Relaxed structures from a DFT study of the reaction O-AlMe2* → O-Al(CH2)* + CH4 (hydrogen transfer between ligands; following O-H* + AlMe3 → O-AlMe2* + CH4; the grafted Al is bonded to one O and one OH of the surface) on hydroxylated α-Al2O3(0001), with 15.3 bridging OH per nm²

They can include metastable forms and reference structures, such as a clean host or a free molecule. Learned potentials proposed many of the starting structures, and made any amorphous part.

A slab (Al50CH22O84), relaxed in r2SCAN+rVV10 with the first 35 atoms held:
157
Lattice="12.5758 0 0 -6.2879 10.891 0 0 0 22.5" pbc="T T F"
Al 0.001 0 6
Al 8.085 1.556 6
Al 3.594 3.112 6
Al -0.897 4.668 6
Al 7.187 6.224 6
Al 2.696 7.78 6
Al -1.796 9.335 6
O 11.002 0.59 6.137
O 1.299 1.069 6.137
O 3.871 1.453 6.137
O 6.511 2.146 6.137
O 9.383 2.625 6.137
O -0.621 3.009 6.137
O 2.019 3.702 6.137
O 4.892 4.181 6.137
O 7.464 4.565 6.137
O -2.472 5.258 6.137
O 0.401 5.737 6.137
O 2.972 6.121 6.137
O 5.612 6.814 6.137
O -4.091 7.293 6.137
O -1.519 7.677 6.137
O 1.121 8.369 6.137
O 3.994 8.848 6.137
O 6.565 9.233 6.137
O -3.37 9.925 6.137
O -0.498 10.404 6.137
O 2.074 10.788 6.137
Al 5.39 1.038 7.002
Al 0.899 2.594 7.002
Al 8.984 4.149 7.002
Al 4.492 5.705 7.002
Al 0.001 7.261 7.002
Al -4.49 8.817 7.002
Al 3.594 10.373 7.002
Al 2.694 0.516 7.282
Al 10.778 2.072 7.284
Al 6.293 3.63 7.28
Al 1.796 5.191 7.275
Al -2.695 6.744 7.281
Al 5.391 8.298 7.281
Al 0.9 9.855 7.282
O 4.271 0.071 8.285
O 6.786 0.56 8.28
O 9.6 0.934 8.28
O -0.216 1.621 8.289
O 2.295 2.116 8.284
O 5.106 2.488 8.281
O 7.872 3.174 8.284
O 10.387 3.664 8.285
O 0.612 4.041 8.284
O 3.378 4.726 8.271
O 5.895 5.222 8.278
O 8.704 5.596 8.281
O -1.119 6.292 8.274
O 1.397 6.785 8.273
O 4.215 7.157 8.266
O 6.974 7.842 8.28
O -3.095 8.34 8.276
O -0.291 8.718 8.275
O 2.48 9.404 8.276
O 4.992 9.893 8.279
O -4.779 10.269 8.282
Al 3.599 3.113 9.134
Al -0.908 4.672 9.149
Al 8.09 1.55 9.158
Al 7.198 6.221 9.156
Al 2.704 7.789 9.155
Al -1.805 9.337 9.156
Al 6.283 10.881 9.16
Al 5.389 1.037 9.616
Al 0.889 2.581 9.605
Al 8.984 4.142 9.623
Al 4.518 5.711 9.592
Al -0.012 7.288 9.599
Al -4.502 8.808 9.618
Al 3.59 10.365 9.624
O 0.192 5.624 10.425
O 2.993 6.344 10.394
O 1.303 8.264 10.445
O 8.357 0.126 10.462
O 11.185 0.474 10.476
O 1.105 0.962 10.48
O 3.849 1.683 10.471
O 6.691 2.037 10.47
O 9.208 2.519 10.481
O -0.59 3.225 10.513
O 2.193 3.609 10.476
O 4.698 4.075 10.468
O 7.463 4.782 10.468
O -2.276 5.129 10.476
O 5.808 6.696 10.459
O 8.311 7.178 10.466
O -1.527 7.903 10.459
O 3.8 8.732 10.471
O 6.552 9.441 10.47
O -3.193 9.81 10.467
O -0.694 10.302 10.47
Al 1.793 5.275 11.202
Al 2.678 0.503 11.378
Al 10.79 2.064 11.422
Al 6.297 3.626 11.403
Al -2.678 6.732 11.395
Al 5.367 8.26 11.43
Al 0.9 9.854 11.39
Al 8.066 1.576 11.735
Al 3.586 3.125 11.693
Al -0.882 4.68 11.742
Al 7.177 6.237 11.725
Al -1.821 9.362 11.735
Al 6.239 10.846 11.733
Al 2.643 7.786 11.764
O 1.561 6.596 12.519
O 4.038 0.013 12.616
O 6.922 0.453 12.598
O 9.604 1.11 12.578
O 2.372 2.082 12.62
O 5.093 2.657 12.573
O 7.652 3.097 12.63
O -1.973 3.55 12.639
O 3.226 4.67 12.636
O 6.011 5.118 12.58
H 4.027 5.243 12.638
O 8.72 5.754 12.568
O -1.28 6.208 12.605
H -0.526 6.825 12.622
O 4.194 7.303 12.553
O 6.77 7.746 12.625
O -2.936 8.217 12.615
H 7.52 8.361 12.649
O -0.278 8.884 12.556
O 2.245 9.323 12.622
O 5.107 9.741 12.604
O -4.766 10.449 12.558
H 4.801 0.615 12.653
O -0.448 1.454 12.678
H 1.087 3.418 12.726
H 8.384 3.734 12.673
O 0.745 4.329 12.703
H 3.018 9.908 12.668
H 0.404 1.889 12.778
H 7.262 0.17 13.45
H 9.773 1.3 13.5
H 2.717 1.808 13.476
H 5.266 2.876 13.489
H -1.648 3.312 13.51
H 6.253 4.929 13.49
H 8.872 5.987 13.484
H 4.218 7.226 13.523
H -2.563 7.946 13.457
H -0.046 9.01 13.476
H 5.357 9.451 13.483
H -4.563 10.537 13.488
Al 1.976 5.487 13.822
C 2.782 5.871 15.422
H 3.331 5.069 15.926
H 2.307 6.507 16.17

A slab (Al50CH22O84), relaxed in r2SCAN+rVV10 with the first 35 atoms held:
157
Lattice="12.5758 0 0 -6.2879 10.891 0 0 0 22.5" pbc="T T F"
Al 0.001 0 6
Al 8.085 1.556 6
Al 3.594 3.112 6
Al -0.897 4.668 6
Al 7.187 6.224 6
Al 2.696 7.78 6
Al -1.796 9.335 6
O 11.002 0.59 6.137
O 1.299 1.069 6.137
O 3.871 1.453 6.137
O 6.511 2.146 6.137
O 9.383 2.625 6.137
O -0.621 3.009 6.137
O 2.019 3.702 6.137
O 4.892 4.181 6.137
O 7.464 4.565 6.137
O -2.472 5.258 6.137
O 0.401 5.737 6.137
O 2.972 6.121 6.137
O 5.612 6.814 6.137
O -4.091 7.293 6.137
O -1.519 7.677 6.137
O 1.121 8.369 6.137
O 3.994 8.848 6.137
O 6.565 9.233 6.137
O -3.37 9.925 6.137
O -0.498 10.404 6.137
O 2.074 10.788 6.137
Al 5.39 1.038 7.002
Al 0.899 2.594 7.002
Al 8.984 4.149 7.002
Al 4.492 5.705 7.002
Al 0.001 7.261 7.002
Al -4.49 8.817 7.002
Al 3.594 10.373 7.002
Al 2.694 0.516 7.282
Al 10.778 2.072 7.282
Al 6.292 3.629 7.28
Al 1.797 5.191 7.275
Al -2.695 6.745 7.279
Al 5.391 8.298 7.282
Al 0.9 9.855 7.283
O 4.271 0.071 8.286
O 6.786 0.559 8.28
O 9.598 0.932 8.281
O -0.216 1.62 8.286
O 2.294 2.115 8.282
O 5.105 2.488 8.282
O 7.871 3.174 8.283
O 10.385 3.664 8.281
O 0.612 4.042 8.28
O 3.38 4.729 8.273
O 5.896 5.223 8.278
O 8.704 5.596 8.279
O -1.12 6.292 8.271
O 1.4 6.786 8.276
O 4.215 7.157 8.271
O 6.974 7.842 8.281
O -3.094 8.342 8.277
O -0.289 8.717 8.279
O 2.479 9.402 8.28
O 4.992 9.893 8.28
O -4.778 10.27 8.282
Al 3.597 3.111 9.136
Al -0.908 4.671 9.14
Al 8.087 1.549 9.158
Al 7.2 6.221 9.155
Al 2.705 7.79 9.163
Al -1.804 9.339 9.16
Al 6.285 10.883 9.157
Al 5.386 1.036 9.62
Al 0.89 2.58 9.604
Al 8.982 4.14 9.62
Al 4.519 5.708 9.591
Al -0.014 7.288 9.598
Al -4.495 8.812 9.618
Al 3.588 10.365 9.624
O 0.191 5.63 10.418
O 2.997 6.346 10.414
O 8.355 0.119 10.465
O 11.186 0.473 10.476
O 1.105 0.964 10.482
O 3.847 1.683 10.474
O 6.691 2.034 10.471
O 9.204 2.516 10.478
O -0.602 3.221 10.495
O 2.202 3.614 10.456
O 4.704 4.077 10.468
O 7.465 4.783 10.466
O -2.28 5.132 10.468
O 5.808 6.694 10.46
O 8.31 7.18 10.467
O -1.528 7.903 10.459
O 1.303 8.248 10.465
O 3.799 8.734 10.472
O 6.558 9.445 10.468
O -3.194 9.815 10.474
O -0.69 10.299 10.471
Al 1.787 5.264 11.198
Al 2.679 0.513 11.406
Al 10.783 2.061 11.419
Al 6.299 3.625 11.403
Al -2.676 6.736 11.396
Al 5.374 8.269 11.399
Al 0.901 9.847 11.399
Al 8.061 1.57 11.735
Al 3.593 3.126 11.696
Al -0.899 4.675 11.718
Al 7.181 6.237 11.726
Al -1.82 9.366 11.739
Al 6.245 10.858 11.729
Al 2.63 7.757 11.785
O 4.038 0.008 12.621
O 6.925 0.443 12.601
O 9.597 1.1 12.572
O 2.358 2.102 12.602
O 5.1 2.655 12.57
O 7.658 3.095 12.629
H 1.07 3.371 12.617
O -1.984 3.547 12.628
O 0.725 4.286 12.611
O 3.235 4.674 12.631
O 6.031 5.114 12.594
H 3.998 5.293 12.61
O 8.724 5.756 12.567
O -1.278 6.198 12.602
O 1.588 6.548 12.583
H -0.526 6.816 12.63
O 4.215 7.285 12.553
O 6.765 7.75 12.624
O -2.935 8.216 12.613
O -0.277 8.876 12.56
O 2.254 9.304 12.635
O 5.113 9.735 12.6
O -4.774 10.453 12.577
H 4.788 0.624 12.675
O -0.476 1.442 12.685
H 8.401 3.721 12.664
H 7.514 8.367 12.657
H 3.024 9.895 12.667
H 0.342 1.894 12.905
H 7.257 0.174 13.461
H 9.781 1.288 13.492
H 2.577 2.018 13.542
H 5.234 2.863 13.496
H -1.66 3.322 13.503
H 6.338 4.865 13.469
H 8.887 5.982 13.483
H 4.357 7.442 13.488
H -2.573 7.956 13.463
H -0.057 9.007 13.482
H 5.437 9.479 13.466
H -4.575 10.62 13.499
Al 1.867 5.28 13.819
C 2.056 4.603 15.506
H 3.07 4.573 15.916
H 1.333 4.722 16.312

A slab (Al50CH22O84), relaxed in r2SCAN+rVV10 with the first 35 atoms held:
157
Lattice="12.5758 0 0 -6.2879 10.891 0 0 0 22.5" pbc="T T F"
Al 0.001 0 6
Al 8.085 1.556 6
Al 3.594 3.112 6
Al -0.897 4.668 6
Al 7.187 6.224 6
Al 2.696 7.78 6
Al -1.796 9.335 6
O 11.002 0.59 6.137
O 1.299 1.069 6.137
O 3.871 1.453 6.137
O 6.511 2.146 6.137
O 9.383 2.625 6.137
O -0.621 3.009 6.137
O 2.019 3.702 6.137
O 4.892 4.181 6.137
O 7.464 4.565 6.137
O -2.472 5.258 6.137
O 0.401 5.737 6.137
O 2.972 6.121 6.137
O 5.612 6.814 6.137
O -4.091 7.293 6.137
O -1.519 7.677 6.137
O 1.121 8.369 6.137
O 3.994 8.848 6.137
O 6.565 9.233 6.137
O -3.37 9.925 6.137
O -0.498 10.404 6.137
O 2.074 10.788 6.137
Al 5.39 1.038 7.002
Al 0.899 2.594 7.002
Al 8.984 4.149 7.002
Al 4.492 5.705 7.002
Al 0.001 7.261 7.002
Al -4.49 8.817 7.002
Al 3.594 10.373 7.002
Al 2.696 0.52 7.28
Al 10.779 2.076 7.283
Al 6.29 3.629 7.281
Al 1.793 5.186 7.279
Al -2.692 6.741 7.279
Al 5.39 8.299 7.28
Al 0.898 9.855 7.282
O 4.274 0.067 8.279
O 6.789 0.557 8.275
O 9.599 0.931 8.28
O -0.217 1.621 8.279
O 2.296 2.118 8.279
O 5.105 2.489 8.278
O 7.867 3.177 8.282
O 10.378 3.669 8.277
O 0.612 4.043 8.28
O 3.379 4.734 8.278
O 5.89 5.23 8.282
O 8.699 5.6 8.277
O -1.121 6.291 8.271
O 1.4 6.78 8.274
O 4.209 7.16 8.281
O 6.968 7.843 8.285
O -3.094 8.34 8.278
O -0.286 8.714 8.274
O 2.491 9.397 8.291
O 4.993 9.889 8.291
O -4.773 10.27 8.273
Al 0.009 0.008 9.148
Al 3.594 3.11 9.146
Al 7.197 6.219 9.146
Al 8.086 1.552 9.153
Al -0.909 4.669 9.16
Al 2.69 7.768 9.156
Al -1.795 9.338 9.155
Al 5.382 1.036 9.612
Al 0.893 2.602 9.62
Al 8.983 4.146 9.618
Al 4.487 5.7 9.601
Al -0.015 7.273 9.605
Al -4.473 8.815 9.602
Al 3.59 10.37 9.621
O 0.185 5.632 10.423
O 1.309 8.272 10.437
O 6.587 9.471 10.445
O 8.361 0.12 10.462
O 11.185 0.47 10.476
O 1.112 0.968 10.468
O 3.856 1.676 10.459
O 6.695 2.028 10.458
O 9.195 2.517 10.471
O -0.627 3.226 10.463
O 2.215 3.615 10.468
O 4.706 4.07 10.464
O 7.45 4.791 10.461
O -2.294 5.135 10.471
O 2.991 6.344 10.465
O 5.768 6.706 10.488
O 8.289 7.183 10.467
O -1.532 7.902 10.453
O 3.822 8.719 10.524
O -3.19 9.813 10.468
O -0.692 10.299 10.461
Al 1.727 5.22 11.326
Al 5.452 8.337 11.302
Al 2.693 0.51 11.405
Al 10.778 2.079 11.405
Al 6.293 3.61 11.377
Al -2.68 6.726 11.395
Al 0.885 9.861 11.383
Al 12.549 0.038 11.73
Al 8.064 1.574 11.729
Al 3.558 3.11 11.713
Al 7.169 6.234 11.719
Al 2.619 7.795 11.743
Al -1.825 9.344 11.732
Al -0.887 4.668 11.762
O 5.11 2.651 12.544
H 4.272 5.082 12.513
O 1.571 6.61 12.55
O -0.273 8.877 12.543
O 6.916 0.457 12.594
O 9.599 1.091 12.575
O -0.433 1.539 12.634
O 2.43 2.011 12.591
O 7.65 3.102 12.617
O -2.04 3.55 12.622
O 0.673 4.222 12.561
O 5.995 5.119 12.576
O 8.694 5.76 12.57
O -1.319 6.202 12.612
O 6.707 7.745 12.605
O -2.955 8.211 12.606
O 2.245 9.339 12.614
O 5.141 9.724 12.593
H 2.986 9.966 12.645
O -4.785 10.428 12.576
O -2.233 10.866 12.624
H 4.808 0.588 12.658
H 0.297 2.183 12.686
H 8.4 3.721 12.656
O 3.364 4.707 12.65
H -0.531 6.77 12.678
H 7.453 8.366 12.677
O 3.942 7.239 13.026
H 7.254 0.17 13.446
H -2.581 7.934 13.447
H 5.58 9.46 13.407
H 9.768 1.344 13.482
H 2.673 1.838 13.502
H 5.298 2.792 13.471
H -1.668 3.308 13.476
H 0.897 4.442 13.54
H 6.273 4.883 13.464
H 8.887 5.958 13.486
H -0.056 8.991 13.467
H -4.603 10.674 13.483
H 4.213 7.92 13.646
Al 2.63 5.977 13.82
C 1.805 5.09 15.217
H 2.379 4.364 15.801
H 1.137 5.634 15.891

A slab (Al50CH22O84), relaxed in r2SCAN+rVV10 with the first 35 atoms held:
157
Lattice="12.5758 0 0 -6.2879 10.891 0 0 0 22.5" pbc="T T F"
Al 0.001 0 6
Al 8.085 1.556 6
Al 3.594 3.112 6
Al -0.897 4.668 6
Al 7.187 6.224 6
Al 2.696 7.78 6
Al -1.796 9.335 6
O 11.002 0.59 6.137
O 1.299 1.069 6.137
O 3.871 1.453 6.137
O 6.511 2.146 6.137
O 9.383 2.625 6.137
O -0.621 3.009 6.137
O 2.019 3.702 6.137
O 4.892 4.181 6.137
O 7.464 4.565 6.137
O -2.472 5.258 6.137
O 0.401 5.737 6.137
O 2.972 6.121 6.137
O 5.612 6.814 6.137
O -4.091 7.293 6.137
O -1.519 7.677 6.137
O 1.121 8.369 6.137
O 3.994 8.848 6.137
O 6.565 9.233 6.137
O -3.37 9.925 6.137
O -0.498 10.404 6.137
O 2.074 10.788 6.137
Al 5.39 1.038 7.002
Al 0.899 2.594 7.002
Al 8.984 4.149 7.002
Al 4.492 5.705 7.002
Al 0.001 7.261 7.002
Al -4.49 8.817 7.002
Al 3.594 10.373 7.002
Al 2.694 0.518 7.281
Al 10.779 2.074 7.282
Al 6.292 3.63 7.281
Al 1.796 5.188 7.278
Al -2.695 6.743 7.279
Al 5.39 8.298 7.283
Al 0.901 9.855 7.28
O 4.275 0.069 8.282
O 6.79 0.559 8.279
O 9.6 0.931 8.279
O -0.214 1.619 8.281
O 2.298 2.117 8.282
O 5.11 2.491 8.284
O 7.869 3.174 8.282
O 10.379 3.667 8.275
O 0.615 4.045 8.283
O 3.381 4.727 8.281
O 5.892 5.222 8.284
O 8.699 5.598 8.278
O -1.124 6.293 8.266
O 1.402 6.786 8.275
O 4.211 7.154 8.279
O 6.971 7.843 8.281
O -3.095 8.341 8.276
O -0.287 8.717 8.277
O 2.479 9.401 8.281
O 4.993 9.892 8.28
O -4.775 10.268 8.278
Al 3.601 3.106 9.148
Al 8.092 1.551 9.153
Al -0.917 4.669 9.151
Al 7.194 6.222 9.155
Al 2.701 7.785 9.164
Al -1.804 9.339 9.151
Al -6.286 10.886 9.154
Al 5.395 1.034 9.615
Al 0.891 2.587 9.609
Al 8.981 4.145 9.619
Al 4.507 5.704 9.606
Al -0.017 7.29 9.589
Al -4.494 8.814 9.614
Al 3.596 10.365 9.62
O 0.171 5.649 10.403
O 2.981 6.321 10.445
O 8.364 0.114 10.466
O 11.191 0.477 10.471
O 1.12 0.966 10.467
O 3.869 1.68 10.464
O 6.699 2.031 10.471
O 9.201 2.515 10.471
O -0.616 3.231 10.462
O 2.219 3.603 10.473
O 4.696 4.085 10.501
O 7.461 4.784 10.467
O -2.288 5.13 10.473
O 5.803 6.698 10.468
O 8.303 7.182 10.465
O -1.528 7.903 10.454
O 1.308 8.242 10.466
O 3.804 8.73 10.473
O 6.566 9.456 10.465
O -3.186 9.814 10.466
O -0.68 10.295 10.468
Al 1.716 5.225 11.196
Al 2.699 0.511 11.388
Al 10.788 2.076 11.396
Al 6.302 3.624 11.395
Al -2.684 6.724 11.384
Al 5.388 8.295 11.391
Al 0.913 9.836 11.388
Al 12.557 0.022 11.727
Al 8.07 1.565 11.727
Al 3.583 3.117 11.728
Al 7.169 6.244 11.727
Al -1.813 9.347 11.722
Al -0.869 4.668 11.76
Al 2.654 7.741 11.778
O 6.947 0.429 12.613
H 4.833 0.587 12.647
O 9.613 1.1 12.571
O -0.41 1.546 12.627
O 2.458 1.999 12.618
O 5.129 2.637 12.563
O 7.67 3.091 12.632
O -2.015 3.553 12.629
O 0.686 4.279 12.58
O 6.045 5.105 12.623
O 8.71 5.759 12.569
O -1.305 6.217 12.607
O 1.63 6.561 12.614
H -0.561 6.845 12.621
O 4.242 7.304 12.564
O 6.772 7.766 12.627
O -2.941 8.216 12.602
H 7.529 8.377 12.646
O -0.268 8.859 12.559
O 2.272 9.295 12.635
O 5.143 9.778 12.611
O -4.763 10.436 12.568
O -2.214 10.871 12.626
H 0.329 2.178 12.664
H 8.426 3.703 12.656
H 3.038 9.892 12.655
O 3.25 4.586 12.831
H 3.991 5.228 12.793
H 7.341 0.14 13.44
H 2.857 1.695 13.438
H 6.456 4.815 13.442
H -2.559 7.938 13.438
H 5.528 9.492 13.443
H 9.78 1.352 13.478
H 5.302 2.867 13.476
H -1.609 3.27 13.453
H 8.885 6.009 13.476
H 4.389 7.548 13.478
H -0.083 9.082 13.47
H -4.599 10.684 13.477
Al 1.696 5.182 13.686
C 1.684 5.134 15.627
H 1.865 4.123 16.004
H 0.724 5.459 16.039
H 2.452 5.779 16.063

A slab (Al50CH22O84), relaxed in r2SCAN+rVV10 with the first 35 atoms held:
157
Lattice="12.5758 0 0 -6.2879 10.891 0 0 0 22.5" pbc="T T F"
Al 0.001 0 6
Al 8.085 1.556 6
Al 3.594 3.112 6
Al -0.897 4.668 6
Al 7.187 6.224 6
Al 2.696 7.78 6
Al -1.796 9.335 6
O 11.002 0.59 6.137
O 1.299 1.069 6.137
O 3.871 1.453 6.137
O 6.511 2.146 6.137
O 9.383 2.625 6.137
O -0.621 3.009 6.137
O 2.019 3.702 6.137
O 4.892 4.181 6.137
O 7.464 4.565 6.137
O -2.472 5.258 6.137
O 0.401 5.737 6.137
O 2.972 6.121 6.137
O 5.612 6.814 6.137
O -4.091 7.293 6.137
O -1.519 7.677 6.137
O 1.121 8.369 6.137
O 3.994 8.848 6.137
O 6.565 9.233 6.137
O -3.37 9.925 6.137
O -0.498 10.404 6.137
O 2.074 10.788 6.137
Al 5.39 1.038 7.002
Al 0.899 2.594 7.002
Al 8.984 4.149 7.002
Al 4.492 5.705 7.002
Al 0.001 7.261 7.002
Al -4.49 8.817 7.002
Al 3.594 10.373 7.002
Al 2.694 0.516 7.282
Al 10.778 2.071 7.282
Al 6.292 3.629 7.28
Al 1.797 5.191 7.274
Al -2.695 6.745 7.279
Al 5.391 8.298 7.283
Al 0.899 9.855 7.283
O 4.271 0.07 8.287
O 6.786 0.559 8.279
O 9.598 0.932 8.281
O -0.215 1.619 8.286
O 2.294 2.113 8.279
O 5.104 2.487 8.281
O 7.87 3.173 8.283
O 10.383 3.664 8.279
O 0.611 4.042 8.276
O 3.381 4.731 8.271
O 5.897 5.225 8.277
O 8.704 5.597 8.278
O -1.12 6.292 8.27
O 1.401 6.786 8.278
O 4.215 7.157 8.272
O 6.974 7.843 8.281
O -3.093 8.342 8.278
O -0.288 8.716 8.28
O 2.478 9.402 8.282
O 4.992 9.893 8.281
O -4.777 10.27 8.283
Al 3.595 3.112 9.134
Al -0.908 4.67 9.135
Al 8.086 1.548 9.158
Al 7.201 6.223 9.155
Al 2.707 7.791 9.167
Al -1.805 9.339 9.162
Al 6.286 10.883 9.159
Al 5.383 1.034 9.622
Al 0.89 2.577 9.602
Al 8.981 4.14 9.619
Al 4.52 5.706 9.589
Al -0.015 7.288 9.597
Al -4.493 8.815 9.62
Al 3.588 10.365 9.626
O 2.205 3.615 10.438
O 0.192 5.632 10.417
O 2.998 6.349 10.419
O 8.354 0.115 10.467
O 11.186 0.473 10.478
O 1.105 0.966 10.487
O 3.845 1.68 10.477
O 6.69 2.033 10.471
O 9.202 2.515 10.476
O -0.606 3.219 10.487
O 4.708 4.074 10.462
O 7.467 4.784 10.466
O -2.28 5.134 10.465
O 5.808 6.695 10.461
O 8.31 7.181 10.468
O -1.527 7.903 10.46
O 1.302 8.24 10.477
O 3.798 8.734 10.475
O 6.56 9.447 10.471
O -3.196 9.817 10.479
O -0.689 10.297 10.472
Al 1.79 5.258 11.188
Al 2.676 0.518 11.427
Al 10.779 2.06 11.415
Al 6.3 3.626 11.403
Al -2.676 6.737 11.397
Al 5.373 8.272 11.394
Al 0.902 9.844 11.402
Al 8.057 1.568 11.735
Al 3.598 3.118 11.691
Al -0.902 4.673 11.708
Al 7.182 6.239 11.726
Al -1.821 9.367 11.739
Al 6.247 10.864 11.732
Al 2.623 7.744 11.799
H 1.073 3.34 12.536
O 4.04 0.005 12.625
O 6.927 0.438 12.604
O 9.593 1.098 12.57
O 2.356 2.122 12.603
O 5.106 2.655 12.567
O 7.661 3.095 12.628
O -1.989 3.549 12.621
O 0.722 4.256 12.573
O 3.246 4.677 12.596
O 6.035 5.114 12.595
H 3.995 5.312 12.576
O 8.725 5.757 12.567
O -1.275 6.191 12.603
O 1.599 6.522 12.618
H -0.523 6.809 12.636
O 4.218 7.281 12.555
O 6.764 7.751 12.625
O -2.934 8.214 12.612
O -0.278 8.872 12.564
O 2.254 9.295 12.644
O 5.114 9.735 12.603
O -4.778 10.46 12.594
H 4.78 0.63 12.688
O -0.487 1.442 12.692
H 8.406 3.717 12.659
H 7.512 8.37 12.663
H 3.028 9.883 12.669
H 0.31 1.902 12.963
H 7.266 0.174 13.462
H 9.783 1.284 13.488
H 5.214 2.859 13.497
H -1.669 3.323 13.497
H 6.35 4.854 13.463
H 8.889 5.986 13.482
H 4.382 7.459 13.482
H -2.575 7.959 13.465
H -0.072 9.031 13.485
H 5.457 9.478 13.461
H -4.583 10.683 13.505
H 2.477 2.208 13.574
Al 1.864 5.181 13.797
C 2.059 4.173 15.335
H 3.019 4.26 15.859
H 1.266 4.106 16.084
